Relaxed crystal structures

ZnPbP14 (Pnma), relaxed in r2SCAN:
{"group": "Pnma", "cell": {"a": 12.958, "b": 9.838, "c": 10.756}, "sites": [["Zn", "4c", 0.1736, 0.25, -0.0059], ["Pb", "4c", 0.3198, 0.25, 0.5871], ["P", "4c", 0.0277, 0.25, 0.8464], ["P", "4c", 0.0931, 0.25, 0.3942], ["P", "4c", 0.3169, 0.25, 0.849], ["P", "4c", 0.4502, 0.25, 0.2228], ["P", "8d", 0.0243, 0.5779, 0.8515], ["P", "8d", 0.0577, 0.0832, 0.7143], ["P", "8d", 0.0863, 0.5777, 0.4097], ["P", "8d", 0.1427, 0.0548, 0.1247], ["P", "8d", 0.1849, 0.0789, 0.3205]]}

HgPbP14 (Pnma), relaxed in r2SCAN:
{"group": "Pnma", "cell": {"a": 13.235, "b": 9.874, "c": 11.039}, "sites": [["Hg", "4c", 0.1853, 0.25, -0.0004], ["Pb", "4c", 0.3258, 0.25, 0.5916], ["P", "4c", 0.0279, 0.25, 0.8395], ["P", "4c", 0.0891, 0.25, 0.3936], ["P", "4c", 0.3275, 0.25, 0.8464], ["P", "4c", 0.4504, 0.25, 0.2228], ["P", "8d", 0.025, 0.5767, 0.847], ["P", "8d", 0.0597, 0.0832, 0.7126], ["P", "8d", 0.0801, 0.5783, 0.4107], ["P", "8d", 0.1384, 0.0484, 0.1354], ["P", "8d", 0.1789, 0.077, 0.3256]]}

AgSbP14 (Pnma), relaxed in r2SCAN:
{"group": "Pnma", "cell": {"a": 13.247, "b": 9.769, "c": 11.045}, "sites": [["Ag", "4c", 0.1742, 0.25, -0.0048], ["Sb", "4c", 0.3399, 0.25, 0.6167], ["P", "4c", 0.0304, 0.25, 0.8367], ["P", "4c", 0.0946, 0.25, 0.3915], ["P", "4c", 0.3231, 0.25, 0.8508], ["P", "4c", 0.4554, 0.25, 0.2248], ["P", "8d", 0.0208, 0.5749, 0.8477], ["P", "8d", 0.0568, 0.0813, 0.7097], ["P", "8d", 0.0833, 0.5784, 0.4109], ["P", "8d", 0.1426, 0.0475, 0.1334], ["P", "8d", 0.1833, 0.075, 0.3241]]}

AuBiAs6P8 (Pnma), relaxed in r2SCAN:
{"group": "Pnma", "cell": {"a": 13.527, "b": 10.207, "c": 11.091}, "sites": [["Au", "4c", 0.1572, 0.25, 0.0061], ["Bi", "4c", 0.3432, 0.25, 0.6049], ["P", "4c", 0.0335, 0.25, 0.8408], ["P", "4c", 0.0968, 0.25, 0.3971], ["As", "4c", 0.3134, 0.25, 0.8551], ["As", "4c", 0.4518, 0.25, 0.2208], ["P", "8d", 0.0197, 0.5746, 0.8512], ["As", "8d", 0.0597, 0.0808, 0.7047], ["P", "8d", 0.087, 0.5783, 0.4166], ["P", "8d", 0.1393, 0.0504, 0.1255], ["As", "8d", 0.1907, 0.0762, 0.3249]]}

AuBiAs6P8 (Pnma), relaxed in r2SCAN:
{"group": "Pnma", "cell": {"a": 13.734, "b": 10.171, "c": 11.282}, "sites": [["Au", "4c", 0.1766, 0.25, 0.0253], ["Bi", "4c", 0.3333, 0.25, 0.6071], ["As", "4c", 0.0301, 0.25, 0.8534], ["P", "4c", 0.104, 0.25, 0.379], ["As", "4c", 0.3048, 0.25, 0.8517], ["P", "4c", 0.4681, 0.25, 0.2326], ["P", "8d", 0.0135, 0.5805, 0.8517], ["As", "8d", 0.0579, 0.075, 0.7104], ["As", "8d", 0.0922, 0.5712, 0.4177], ["P", "8d", 0.1445, 0.0488, 0.1306], ["P", "8d", 0.1886, 0.0807, 0.3156]]}

AuBiSbAs5P8 (Pnma), relaxed in LDA:
{"group": "Pnma", "cell": {"a": 13.616, "b": 10.144, "c": 10.708}, "sites": [["Au", "4c", 0.1454, 0.25, 0.012], ["Bi", "4c", 0.3452, 0.25, 0.5824], ["P", "4c", 0.0284, 0.25, 0.843], ["P", "4c", 0.1021, 0.25, 0.3915], ["Sb", "4c", 0.2954, 0.25, 0.8483], ["As", "4c", 0.4501, 0.25, 0.2148], ["P", "8d", 0.0256, 0.5742, 0.8517], ["As", "8d", 0.0638, 0.0838, 0.7023], ["As", "8d", 0.0867, 0.5688, 0.4299], ["P", "8d", 0.1329, 0.0483, 0.126], ["P", "8d", 0.182, 0.081, 0.3183]]}

AgBiSbAs5P8 (Pnma), relaxed in LDA:
{"group": "Pnma", "cell": {"a": 13.595, "b": 10.131, "c": 10.888}, "sites": [["Ag", "4c", 0.162, 0.25, 0.0268], ["Bi", "4c", 0.3405, 0.25, 0.5894], ["As", "4c", 0.0343, 0.25, 0.8513], ["P", "4c", 0.0941, 0.25, 0.3876], ["Sb", "4c", 0.3004, 0.25, 0.8508], ["P", "4c", 0.4587, 0.25, 0.229], ["P", "8d", 0.021, 0.5792, 0.8513], ["As", "8d", 0.0682, 0.0756, 0.7044], ["As", "8d", 0.0799, 0.5702, 0.4297], ["P", "8d", 0.1377, 0.0441, 0.1345], ["P", "8d", 0.1792, 0.0798, 0.3254]]}

AgBiSbAs5P8 (Pnma), relaxed in r2SCAN:
{"group": "Pnma", "cell": {"a": 14.475, "b": 10.248, "c": 11.584}, "sites": [["Ag", "4c", 0.1612, 0.25, 0.0102], ["Bi", "4c", 0.3439, 0.25, 0.5952], ["As", "4c", 0.0269, 0.25, 0.8464], ["P", "4c", 0.1081, 0.25, 0.3661], ["Sb", "4c", 0.3008, 0.25, 0.8437], ["P", "4c", 0.4756, 0.25, 0.2363], ["P", "8d", 0.0109, 0.5796, 0.852], ["As", "8d", 0.051, 0.0723, 0.7101], ["As", "8d", 0.0922, 0.5608, 0.4115], ["P", "8d", 0.1377, 0.0457, 0.1248], ["P", "8d", 0.1842, 0.0799, 0.3022]]}

AgBiSbAs5P8 (Pnma), relaxed in r2SCAN:
{"group": "Pnma", "cell": {"a": 13.393, "b": 10.327, "c": 11.285}, "sites": [["Ag", "4c", 0.1718, 0.25, -0.0024], ["Bi", "4c", 0.3343, 0.25, 0.6162], ["P", "4c", 0.0294, 0.25, 0.8353], ["As", "4c", 0.1073, 0.25, 0.4123], ["P", "4c", 0.3221, 0.25, 0.854], ["Sb", "4c", 0.4363, 0.25, 0.2047], ["As", "8d", 0.0227, 0.5642, 0.8579], ["P", "8d", 0.0525, 0.0901, 0.7115], ["P", "8d", 0.0847, 0.5848, 0.4066], ["P", "8d", 0.1485, 0.0471, 0.1267], ["As", "8d", 0.1965, 0.0666, 0.3221]]}

AgBiSbAs5P8 (P21/m), relaxed in r2SCAN:
{"group": "P2_1/m", "cell": {"a": 7.907, "b": 10.261, "c": 10.297, "beta": 92.49}, "sites": [["Ag", "2e", 0.7184, 0.25, 0.9484], ["Bi", "2e", 0.7036, 0.75, 0.0429], ["Sb", "2e", 0.5147, 0.75, 0.2851], ["As", "2e", 0.0038, 0.75, 0.1885], ["P", "2e", 0.6727, 0.25, 0.3493], ["P", "2e", -0.0522, 0.25, 0.3003], ["P", "4f", 0.5648, 0.0801, 0.2472], ["P", "4f", 0.7209, 0.0446, 0.0801], ["P", "4f", -0.0273, 0.0793, 0.1717], ["As", "4f", -0.0175, 0.9284, 0.3422], ["As", "4f", 0.6787, 0.9395, 0.406]]}
